Relaxed point defects in Pt3Ti (Pm-3m)

Each is one defect in a periodic cell, named by the atoms that it adds and removes. Nearby atoms may have rearranged, and its site needn't be the most stable one. Unless it was free, the lattice is the bulk crystal's, which may come from another functional.

One Pt vacancy (Pt35Ti12), relaxed in r2SCAN:
47
Lattice="3.9208 7.8417 3.9208 3.9208 3.9208 -7.8417 -7.8417 3.9208 3.9208" pbc="T T T"
Ti 3.92 3.979 -7.779
Pt 2.009 3.941 -5.881
Pt 0.038 5.876 -5.888
Pt 5.833 7.821 -5.881
Ti 3.921 7.784 -3.984
Pt -1.94 5.884 -3.919
Pt 2.003 5.88 -3.943
Ti 0 7.842 -3.921
Pt 5.881 9.802 -3.921
Pt 1.96 3.921 -1.96
Pt -3.918 5.899 -1.961
Pt 3.919 5.886 -1.976
Pt 1.935 7.837 -1.965
Pt -2.004 7.864 -1.962
Pt -0.038 9.807 -1.953
Pt 3.914 9.785 -1.975
Pt 1.96 11.763 -1.96
Pt 0.002 1.955 -1.945
Pt 0 5.864 -1.945
Ti -3.922 7.901 -0.059
Pt -1.899 1.96 0.029
Ti -3.924 3.928 -0.004
Pt -1.96 5.881 0
Pt 1.973 5.878 0.003
Ti 0.003 7.835 0.004
Ti 3.921 7.842 0
Pt -2.022 9.803 -0.029
Pt 1.959 9.799 -0.001
Pt 5.869 9.806 -0.003
Ti 0.003 11.772 0.009
Ti 3.92 11.757 -0.001
Ti 0.002 3.862 0.059
Pt -3.92 5.899 1.945
Pt -5.856 3.925 1.965
Pt -1.916 3.899 1.962
Pt -0.003 5.863 1.961
Pt -1.952 7.844 1.953
Pt 1.951 7.842 1.969
Pt 0 9.802 1.96
Pt -1.951 11.763 1.952
Pt 1.952 11.76 1.967
Pt -5.924 5.883 3.943
Pt -1.981 5.878 3.919
Ti -3.92 7.848 3.922
Ti -0.003 7.833 3.912
Pt -1.959 9.805 3.921
Pt -3.914 9.819 5.896
